Relaxed structures from a DFT study of NO adsorbed on a free monolayer of MoS2

They can include metastable forms and reference structures, such as a clean host or a free molecule. Learned potentials proposed many of the starting structures, and made any amorphous part.

A slab (Mo16NOS32, net moment 1 μB), relaxed in r2SCAN+rVV10 with the first atom held:
50
Lattice="12.6927 0 0 -6.3464 10.9922 0 0 0 20" pbc="T T F"
S 1.587 0.916 5
S 4.761 0.916 4.999
S 7.934 0.916 4.998
S 11.108 0.917 4.997
S 0 3.663 4.999
S 3.175 3.663 4.997
S 6.348 3.664 4.998
S 9.521 3.664 4.998
S -1.586 6.412 4.999
S 1.588 6.413 4.996
S 4.762 6.412 4.997
S 7.935 6.412 4.998
S -3.172 9.16 4.999
S 0 9.16 4.998
S 3.174 9.16 4.996
S 6.349 9.16 4.997
Mo 0 1.831 6.556
Mo 3.174 1.832 6.554
Mo 6.348 1.832 6.554
Mo 9.521 1.832 6.553
Mo -1.587 4.58 6.554
Mo 1.589 4.581 6.551
Mo 4.762 4.58 6.553
Mo 7.935 4.58 6.553
Mo -3.172 7.328 6.554
Mo 0.001 7.328 6.553
Mo 3.175 7.328 6.552
Mo 6.348 7.328 6.553
Mo -4.759 10.076 6.555
Mo -1.586 10.076 6.554
Mo 1.588 10.076 6.553
Mo 4.761 10.075 6.55
S 1.588 0.916 8.111
S 4.761 0.916 8.109
S 7.934 0.916 8.109
S 11.104 0.913 8.107
S 0.003 3.667 8.106
S 3.175 3.665 8.108
S 6.348 3.664 8.109
S 9.521 3.663 8.11
S -1.585 6.412 8.11
S 1.589 6.412 8.108
S 4.761 6.412 8.108
S 7.934 6.412 8.109
S -3.172 9.16 8.11
S 0.002 9.16 8.108
S 3.175 9.16 8.107
S 6.346 9.16 8.109
N -0.838 2.582 10.959
O -0.149 1.694 11.184

A slab (Mo16NOS32, net moment 1 μB), relaxed in r2SCAN+rVV10 with the first atom held:
50
Lattice="12.6927 0 0 -6.3464 10.9922 0 0 0 20" pbc="T T F"
S 1.587 0.916 5
S 4.758 0.916 4.998
S 7.933 0.916 4.997
S 11.105 0.916 4.997
S 0 3.666 4.998
S 3.173 3.664 5.001
S 6.345 3.666 4.998
S 9.519 3.665 4.998
S -1.587 6.413 4.999
S 1.586 6.412 5
S 4.759 6.412 5
S 7.932 6.413 5
S -3.174 9.161 4.999
S -0.001 9.16 4.999
S 3.173 9.16 5
S 6.346 9.16 5
Mo -0.002 1.833 6.552
Mo 3.174 1.832 6.557
Mo 6.347 1.833 6.551
Mo 9.519 1.832 6.553
Mo -1.587 4.581 6.554
Mo 1.586 4.58 6.555
Mo 4.759 4.58 6.556
Mo 7.932 4.581 6.554
Mo -3.174 7.329 6.554
Mo -0.001 7.329 6.555
Mo 3.173 7.328 6.555
Mo 6.346 7.329 6.556
Mo -4.76 10.075 6.556
Mo -1.587 10.076 6.554
Mo 1.586 10.077 6.554
Mo 4.759 10.077 6.555
S 1.583 0.917 8.106
S 4.763 0.915 8.108
S 7.932 0.917 8.108
S 11.105 0.917 8.109
S -0.002 3.664 8.109
S 3.172 3.665 8.112
S 6.346 3.663 8.11
S 9.519 3.664 8.109
S -1.588 6.413 8.11
S 1.586 6.412 8.111
S 4.759 6.412 8.111
S 7.933 6.412 8.11
S -3.173 9.161 8.111
S 0 9.161 8.11
S 3.173 9.161 8.11
S 6.346 9.161 8.111
N 2.903 0.659 10.934
O 3.348 1.681 11.203

A slab (Mo16NOS32, net moment 1 μB), relaxed in r2SCAN+rVV10 with the first atom held:
50
Lattice="12.6927 0 0 -6.3464 10.9922 0 0 0 20" pbc="T T F"
S 1.587 0.916 5
S 4.76 0.916 5.001
S 7.933 0.915 5
S 11.106 0.916 5
S 0 3.663 4.999
S 3.173 3.663 4.998
S 6.348 3.662 4.998
S 9.52 3.663 5
S -1.586 6.411 4.999
S 1.586 6.411 4.999
S 4.76 6.412 4.997
S 7.934 6.41 4.998
S -3.172 9.159 4.998
S 0 9.16 5
S 3.173 9.16 5
S 6.346 9.159 4.997
Mo -0.001 1.832 6.556
Mo 3.174 1.832 6.557
Mo 6.346 1.831 6.556
Mo 9.52 1.831 6.556
Mo -1.586 4.579 6.554
Mo 1.587 4.579 6.554
Mo 4.761 4.58 6.552
Mo 7.933 4.579 6.554
Mo -3.173 7.327 6.554
Mo 0 7.327 6.555
Mo 3.174 7.327 6.554
Mo 6.347 7.327 6.553
Mo -4.76 10.073 6.552
Mo -1.587 10.075 6.555
Mo 1.587 10.075 6.555
Mo 4.76 10.075 6.555
S 1.585 0.912 8.106
S 4.76 0.915 8.112
S 7.933 0.915 8.111
S 11.106 0.915 8.111
S 0.001 3.664 8.111
S 3.175 3.667 8.109
S 6.346 3.664 8.11
S 9.52 3.664 8.11
S -1.586 6.411 8.11
S 1.587 6.411 8.11
S 4.76 6.411 8.108
S 7.933 6.411 8.109
S -3.174 9.159 8.109
S 0 9.159 8.11
S 3.174 9.159 8.11
S 6.347 9.158 8.109
N 2.018 2.178 10.946
O 3.127 2.062 11.209

A slab (Mo16NOS32, net moment 1 μB), relaxed in r2SCAN+rVV10 with the first atom held:
50
Lattice="12.6927 0 0 -6.3464 10.9922 0 0 0 20" pbc="T T F"
S 1.587 0.916 5
S 4.759 0.916 4.999
S 7.933 0.916 4.999
S 11.107 0.916 5
S 0.001 3.664 5
S 3.174 3.664 5
S 6.346 3.664 4.999
S 9.52 3.664 5
S -1.587 6.412 5
S 1.586 6.412 4.999
S 4.76 6.411 5
S 7.933 6.412 5
S -3.173 9.16 5
S 0 9.16 5
S 3.174 9.16 4.999
S 6.347 9.16 5
Mo 0 1.832 6.555
Mo 3.174 1.832 6.555
Mo 6.347 1.831 6.553
Mo 9.52 1.832 6.555
Mo -1.586 4.58 6.555
Mo 1.588 4.58 6.555
Mo 4.76 4.58 6.557
Mo 7.933 4.58 6.555
Mo -3.173 7.328 6.555
Mo 0 7.328 6.555
Mo 3.173 7.328 6.553
Mo 6.347 7.328 6.555
Mo -4.759 10.076 6.555
Mo -1.587 10.076 6.555
Mo 1.587 10.076 6.554
Mo 4.76 10.076 6.555
S 1.587 0.916 8.111
S 4.76 0.916 8.11
S 7.933 0.916 8.11
S 11.106 0.916 8.11
S 0.001 3.664 8.11
S 3.174 3.664 8.111
S 6.347 3.662 8.11
S 9.52 3.664 8.11
S -1.586 6.412 8.11
S 1.587 6.412 8.11
S 4.758 6.413 8.109
S 7.933 6.412 8.111
S -3.173 9.16 8.111
S 0 9.16 8.11
S 3.173 9.16 8.11
S 6.346 9.16 8.11
N 5.029 4.844 11.024
O 5.952 5.316 11.511

A slab (Mo16NOS32, net moment 1 μB), relaxed in r2SCAN+rVV10 with the first atom held:
50
Lattice="12.6927 0 0 -6.3464 10.9922 0 0 0 20" pbc="T T F"
S 1.59 0.92 5
S 4.762 0.92 5
S 7.936 0.921 4.998
S 11.11 0.92 4.999
S 0.004 3.668 4.999
S 3.176 3.668 5.001
S 6.348 3.668 5
S 9.522 3.668 4.998
S -1.583 6.417 4.999
S 1.589 6.416 5.002
S 4.762 6.416 5.001
S 7.936 6.416 5
S -3.17 9.164 5
S 0.002 9.164 5
S 3.177 9.164 4.999
S 6.35 9.164 5
Mo 0.003 1.836 6.555
Mo 3.176 1.836 6.556
Mo 6.349 1.836 6.555
Mo 9.522 1.836 6.554
Mo -1.584 4.583 6.552
Mo 1.589 4.584 6.556
Mo 4.762 4.584 6.556
Mo 7.936 4.584 6.555
Mo -3.17 7.332 6.555
Mo 0.002 7.332 6.557
Mo 3.176 7.333 6.556
Mo 6.349 7.332 6.555
Mo -4.756 10.08 6.555
Mo -1.585 10.08 6.556
Mo 1.591 10.081 6.553
Mo 4.763 10.08 6.555
S 1.589 0.92 8.111
S 4.763 0.92 8.111
S 7.937 0.92 8.109
S 11.109 0.92 8.109
S 0.002 3.668 8.11
S 3.176 3.668 8.111
S 6.35 3.668 8.11
S 9.523 3.668 8.109
S -1.587 6.413 8.109
S 1.59 6.416 8.113
S 4.763 6.417 8.111
S 7.936 6.416 8.111
S -3.17 9.163 8.112
S 0.005 9.167 8.107
S 3.176 9.165 8.11
S 6.35 9.165 8.111
N -0.871 8.148 10.939
O -0.207 7.254 11.209
